Hexagonal BaCdOPo from first principles

The starting structure is a guess, made by putting other elements into another crystal's structure, with its cell estimated from like compounds, by learned potentials and a fit to DFT's volumes.

HSE06: hybrid DFT (our DFT code), gave the structure
r2SCAN: meta-GGA DFT (our DFT code), relaxed for itself
PET-MAD-S 1.6: machine-learned potential, relaxed for itself
MS0: meta-GGA DFT (VASP), at the HSE06 geometry

Computing times, on virtual CPUs of a shared AMD EPYC server
Method | k-points | One run
HSE06 (our DFT code) | 7×7×2 | 1.9 min on 6 CPUs
r2SCAN (our DFT code) | 7×7×2 | 1.7 min on 1 CPU
MS0 (VASP) | 7×7×2 | not given
r2SCAN+D4 (our DFT code) | 7×7×2 | 60 s on 1 CPU
HISS (our DFT code) | 4×4×1 | 57 s on 2 CPUs
PET-MAD-S 1.6 | n/a | under 1 s on 1 CPU
One run is the wall time to compute the 8-atom cell from scratch, at fixed geometry with those k-points, plus any analysis of its bands, orbitals and charges, which differs between methods.

Spin-orbit coupling splits the 6p bands of Po by 2 eV or more, so the gaps, masses and densities of states of a method without it are rough. MS0 is the first meta-GGA “made simple”. MS0 typically makes a semiconductor's gap 0.6 eV too narrow.

The crystal is hexagonal (P63mc). Its primitive cell in extended XYZ format, in Å:
8
Lattice="2.2451 -3.8887 0 -4.4903 0 0 0 0 -13.5955" pbc="T T T"
O 0 0 -13.012
O 0 0 -6.214
Cd 0 0 -10.885
Cd 0 0 -4.087
Ba -2.245 -1.296 -13.565
Ba 0 -2.592 -6.767
Po -2.245 -1.296 -9.606
Po 0 -2.592 -2.808

Ba has 3 O at 2.65 Å; Cd has 1 O at 2.13 and 3 Po at 2.89 Å.

Property | Method and value
Band gap (eV) | HSE06 gives 1.46, r2SCAN gives 1.21, MS0 gives 0.89
Formation energy (eV/atom) | HSE06 gives −1.544, r2SCAN gives −1.624
Volume per atom (Å³) | HSE06 gives 29.67, r2SCAN gives 29.67, PET-MAD-S 1.6 gives 29.03
Bulk modulus (GPa) | PET-MAD-S 1.6 gives 44
Harmonic-mean electron mass (m_e) | r2SCAN gives 0.134
Harmonic-mean hole mass (m_e) | r2SCAN gives 0.26
Shear modulus (GPa) | PET-MAD-S 1.6 gives 20

In HSE06 the gap is direct.

At 0 K, PBEsol in our DFT code finds no imaginary vibration at the zone centre.